Relaxed crystal structures

Hf3Si (I-4), relaxed in r2SCAN:
{"group": "I-4", "cell": {"a": 10.862, "c": 5.381}, "sites": [["Hf", "8g", 0.0831, 0.109, 0.2307], ["Hf", "8g", 0.3612, 0.0287, 0.9802], ["Hf", "8g", 0.182, 0.2161, 0.7477], ["Si", "8g", 0.2944, 0.0399, 0.4715]]}

Hf5Si3 (I4/mcm), relaxed in r2SCAN:
{"group": "I4/mcm", "cell": {"a": 10.458, "c": 5.318}, "sites": [["Hf", "4b", 0, 0.5, 0.25], ["Hf", "16k", 0.0796, 0.2151, 0], ["Si", "4a", 0, 0, 0.25], ["Si", "8h", 0.1612, 0.6612, 0]]}

HfSi3 (Cmcm), relaxed in r2SCAN:
{"group": "Cmcm", "cell": {"a": 3.69, "b": 18.995, "c": 3.684}, "sites": [["Hf", "4c", 0, 0.4178, 0.25], ["Si", "4c", 0, 0.0409, 0.25], ["Si", "4c", 0, 0.6884, 0.25], ["Si", "4c", 0, 0.8117, 0.25]]}

Hf5Si3 (I4/mcm), relaxed in r2SCAN:
{"group": "I4/mcm", "cell": {"a": 6.871, "c": 12.367}, "sites": [["Hf", "4c", 0, 0, 0], ["Hf", "16l", 0.1636, 0.6636, 0.149], ["Si", "4a", 0, 0, 0.25], ["Si", "8h", 0.3701, 0.8701, 0]]}

Hf5Si3 (I4/mcm), relaxed in PBEsol:
{"group": "I4/mcm", "cell": {"a": 6.843, "c": 12.214}, "sites": [["Hf", "4c", 0, 0, 0], ["Hf", "16l", 0.1633, 0.6633, 0.1496], ["Si", "4a", 0, 0, 0.25], ["Si", "8h", 0.3697, 0.8697, 0]]}

Hf3Si (Pm-3n), relaxed in r2SCAN:
{"group": "Pm-3n", "cell": {"a": 5.372}, "sites": [["Hf", "6c", 0.25, 0, 0.5], ["Si", "2a", 0, 0, 0]]}
